Relaxed structures: In0.25Ga0.75As0.3125Sb0.6875/In0.25Al0.75Sb on InAs(001)

Each layer is strained to the substrate's lattice, and an alloy is one quasirandom cell.

A superlattice of the two layers (Al17As6Ga17In14Sb42), relaxed in r2SCAN:
96
Lattice="8.6069 0 0 0 8.6069 0 0 0 37.4222" pbc="T T T"
In 8.53 0.015 0.727
Ga 0.003 4.294 0.67
Ga 4.315 4.293 0.728
Ga 4.379 0.011 0.754
As 6.365 0.009 2.194
Sb 2.144 4.281 2.237
Sb 6.48 4.295 2.196
Sb 2.23 0.022 2.302
In 6.448 2.046 3.824
Ga 2.171 2.166 3.841
Ga 2.155 6.441 3.755
In 6.464 6.562 3.797
Sb 0.128 6.491 5.408
Sb 4.189 6.48 5.372
Sb 0.102 2.112 5.454
Sb 4.216 2.126 5.474
Ga 0.055 4.318 6.904
Ga 4.269 4.349 6.867
Ga 0.174 8.586 7.015
Ga 4.163 8.557 6.983
Sb 6.438 4.403 8.326
Sb 6.458 8.499 8.339
Sb 2.193 4.309 8.456
As 2.185 8.58 8.482
Ga 2.261 2.044 9.856
In 6.34 2.152 9.921
Ga 2.177 6.539 9.918
Ga 6.439 6.447 9.971
As 0.027 6.416 11.24
Sb 0.118 2.204 11.341
As 4.279 6.492 11.306
As 4.176 2.104 11.401
Ga 4.218 4.328 12.607
Ga 0.097 4.439 12.707
Ga 4.295 8.573 12.757
In 8.566 8.49 12.858
Sb 6.428 4.327 14.011
As 6.306 8.584 14.171
Sb 2.199 4.361 14.316
Sb 2.251 8.567 14.447
In 6.406 2.108 15.679
In 6.373 6.496 15.733
Ga 2.19 2.192 15.854
Ga 2.23 6.426 15.96
Sb 0.029 2.221 17.333
Sb 0.02 6.387 17.363
Sb 4.269 2.168 17.467
Sb 4.289 6.448 17.563
Al 4.313 0.031 19.033
In 8.578 0.01 18.996
Al 8.56 4.295 18.965
Al 4.333 4.28 19.056
Sb 2.119 4.295 20.476
Sb 2.218 0.012 20.587
Sb 6.472 4.284 20.628
Sb 6.373 0.023 20.693
Al 6.449 2.168 22.247
In 2.15 6.425 22.246
Al 6.444 6.443 22.184
In 2.144 2.186 22.267
Sb 8.492 6.454 23.846
Sb 4.386 2.165 23.897
Sb 8.511 2.155 23.898
Sb 4.408 6.443 23.854
Al 4.342 4.321 25.41
Al 8.556 4.324 25.415
Al 4.342 8.591 25.402
Al 8.561 8.589 25.409
Sb 2.155 4.39 26.884
Sb 2.149 8.522 26.892
Sb 6.439 4.308 27.003
Sb 6.451 8.606 27.011
In 2.164 2.157 28.544
Al 6.44 2.161 28.539
Al 6.441 6.449 28.543
Al 2.166 6.45 28.538
Sb 8.506 2.235 30.144
Sb 8.597 6.375 30.055
Sb 4.315 6.465 30.115
Sb 4.403 2.14 30.198
Al 4.341 4.324 31.681
Al 8.553 4.331 31.729
Al 4.367 8.584 31.72
In 8.541 8.582 31.738
Sb 2.165 4.309 33.155
Sb 2.243 8.605 33.242
Sb 6.419 4.332 33.33
Sb 6.359 8.587 33.466
In 2.195 2.176 34.924
Al 6.412 2.199 34.923
In 2.199 6.434 34.935
Al 6.414 6.414 34.979
Sb 8.524 2.231 36.486
Sb 8.541 6.381 36.521
Sb 4.388 2.158 36.625
Sb 4.376 6.45 36.657
